Relaxed structures: P4/nmm LaSF(101) on Pm-3m SrZrO3(100)

1 cell of LaSF(101) on 2 of SrZrO3(100), with [010] along [010]; the film is strained by +3.2% and +2.5% in the plane and −2.1% along its normal. The learned potential PET-MAD placed the film on the substrate, for up to three pairs of terminations. DFT then relaxed up to 6 Å on each side of the interface, with the rest of the substrate held and the rest of the film rigid, and the same atoms of each slab alone.

The interface (12 F, 12 La, 30 O, 12 S, 10 Sr and 10 Zr atoms), relaxed in r2SCAN+rVV10:
86
Lattice="4.1398 0 0 0 8.2797 0 0 0 53.76" pbc="T T F"
O 2.052 2.053 6.852
O 2.052 6.193 6.852
Sr 0.012 0.011 7.163
Sr 0.012 4.151 7.163
Zr 2.069 2.069 8.877
O 4.137 2.063 8.934
O 2.067 4.137 8.934
Zr 2.069 6.209 8.877
O 4.137 6.203 8.934
O 2.067 8.277 8.934
O 2.069 2.069 11.009
O 2.069 6.209 11.009
Sr 0 4.137 11.07
Sr 0 8.277 11.07
O 2.07 0 13.065
O 0 2.07 13.065
Zr 2.07 2.07 13.065
O 2.07 4.14 13.065
O 0 6.21 13.065
Zr 2.07 6.21 13.065
Sr 0 0 15.135
O 2.07 2.07 15.135
Sr 0 4.14 15.135
O 2.07 6.21 15.135
O 2.07 0 17.205
O 0 2.07 17.205
Zr 2.07 2.07 17.205
O 2.07 4.14 17.205
O 0 6.21 17.205
Zr 2.07 6.21 17.205
Sr 0 0 19.274
O 2.07 2.07 19.274
Sr 0 4.14 19.274
O 2.07 6.21 19.274
O 2.07 4.141 21.042
Zr 2.071 2.116 21.346
Zr 2.07 6.21 21.323
O 0 6.277 21.327
O 0 2.065 21.415
O 2.07 0.023 21.511
Sr 0.001 4.212 23.29
O 2.07 5.681 23.31
Sr 0.001 0.009 23.401
O 2.071 2.555 23.462
O 2.071 0.004 24.813
O 0.001 6.175 24.995
Zr 2.072 6.22 25.281
Zr 2.071 2.047 25.399
O 0.001 1.886 25.536
O 2.073 4.151 26.125
F 2.072 1.769 27.618
S 2.072 6.971 27.68
La 0.003 0.385 28.514
La 2.071 4.257 28.491
F 0.002 2.918 29.078
S 0.003 5.958 29.977
S 2.073 0.756 30.617
F 2.073 3.838 31.086
La 0.003 2.5 31.899
La 2.073 6.34 32.03
F 0.003 4.922 32.847
S 0.003 8.131 33.345
S 2.074 2.761 34.016
F 2.071 5.978 34.522
La 0.003 4.528 35.317
La 2.073 0.185 35.46
F 0.003 7.02 36.265
S 0.003 1.95 36.763
S 2.074 4.859 37.434
F 2.071 8.076 37.94
La 0.003 6.626 38.735
La 2.073 2.283 38.878
F 0.003 0.839 39.682
S 0.003 4.048 40.181
S 2.074 6.957 40.851
F 2.071 1.895 41.358
La 0.003 0.422 42.151
La 2.072 4.381 42.318
F 0.002 2.897 43.088
S 0.002 6.076 43.634
S 2.071 0.748 44.225
F 2.068 3.773 44.907
La 4.139 2.483 45.501
La 2.072 6.57 45.823
F 4.133 4.623 46.522
S 0.002 8.212 46.913

The strained slab of P4/nmm LaSF(101) alone (12 F, 12 La and 12 S atoms), relaxed in r2SCAN+rVV10:
36
Lattice="4.1398 0 0 0 8.2797 0 0 0 33.6" pbc="T T F"
S 2.085 6.831 7.001
F 2.05 2.133 7.386
La 0.022 0.18 8.081
La 2.071 4.277 8.406
F 4.138 2.997 8.995
S 0.008 6.008 9.682
S 2.079 0.702 10.264
F 2.075 3.879 10.818
La 0.006 2.418 11.577
La 2.077 6.353 11.767
F 0.007 4.895 12.55
S 0.007 8.104 13.048
S 2.077 2.734 13.719
F 2.075 5.951 14.225
La 0.007 4.501 15.02
La 2.077 0.158 15.163
F 0.007 6.993 15.968
S 0.007 1.922 16.466
S 2.077 4.832 17.137
F 2.075 8.049 17.643
La 0.007 6.599 18.438
La 2.077 2.256 18.581
F 0.007 0.811 19.385
S 0.007 4.02 19.883
S 2.077 6.929 20.554
F 2.075 1.867 21.06
La 0.006 0.395 21.854
La 2.076 4.353 22.021
F 0.006 2.87 22.791
S 0.006 6.048 23.337
S 2.075 0.721 23.928
F 2.072 3.746 24.61
La 0.003 2.455 25.204
La 2.075 6.543 25.526
F 4.137 4.596 26.225
S 0.005 8.185 26.616

The interface (12 F, 12 La, 30 O, 12 S, 10 Sr and 10 Zr atoms), relaxed in r2SCAN+rVV10:
86
Lattice="4.1398 0 0 0 8.2797 0 0 0 53.76" pbc="T T F"
O 0.002 2.064 6.926
Zr 2.068 2.065 6.913
O 2.075 4.136 6.925
O 0.002 6.204 6.926
Zr 2.068 6.205 6.913
O 2.075 8.276 6.925
Sr 4.132 4.134 8.746
Sr 4.132 8.274 8.746
O 2.075 2.068 8.866
O 2.075 6.208 8.866
O 0.004 2.07 10.953
Zr 2.071 2.069 10.958
O 2.084 4.139 10.955
O 0.004 6.21 10.953
Zr 2.071 6.209 10.958
O 2.084 8.279 10.955
Sr 0 0 13.004
O 2.07 2.07 13.004
Sr 0 4.14 13.004
O 2.07 6.21 13.004
O 2.07 0 15.073
O 0 2.07 15.073
Zr 2.07 2.07 15.073
O 2.07 4.14 15.073
O 0 6.21 15.073
Zr 2.07 6.21 15.073
Sr 0 0 17.143
O 2.07 2.07 17.143
Sr 0 4.14 17.143
O 2.07 6.21 17.143
O 2.07 0 19.213
O 0 2.07 19.213
Zr 2.07 2.07 19.213
O 2.07 4.14 19.213
O 0 6.21 19.213
Zr 2.07 6.21 19.213
Sr 0.001 4.101 21.138
O 2.073 2.307 21.246
O 2.068 6.087 21.304
Sr 4.137 8.198 21.256
O 2.068 8.259 22.984
O 0 2.024 23.216
Zr 2.068 2.005 23.311
Zr 2.067 6.226 23.434
O 4.137 6.197 23.431
O 2.066 4.147 23.529
Sr 4.134 3.95 24.922
Sr 4.134 0.012 25.14
O 2.08 1.855 25.336
O 2.067 6.715 25.503
S 4.134 4.644 27.529
F 4.133 8.168 27.516
La 2.064 6.478 28.072
La 4.13 2.093 28.729
F 2.061 0.785 29.1
S 2.061 3.817 29.944
S 4.131 6.87 30.426
F 4.131 1.692 31.078
La 2.061 0.207 31.815
La 4.131 4.191 31.994
F 2.061 2.722 32.786
S 2.061 5.931 33.284
S 4.132 0.561 33.955
F 4.13 3.778 34.461
La 2.061 2.328 35.256
La 4.131 6.265 35.399
F 2.061 4.82 36.203
S 2.061 8.029 36.701
S 4.132 2.659 37.372
F 4.13 5.876 37.878
La 2.061 4.426 38.673
La 4.131 0.083 38.816
F 2.061 6.918 39.621
S 2.061 1.847 40.119
S 4.132 4.757 40.79
F 4.13 7.974 41.296
La 2.061 6.501 42.089
La 4.13 2.18 42.256
F 2.06 0.697 43.026
S 2.06 3.875 43.573
S 4.129 6.827 44.163
F 4.126 1.573 44.846
La 2.057 0.282 45.439
La 4.13 4.37 45.762
F 2.051 2.423 46.46
S 2.06 6.012 46.852
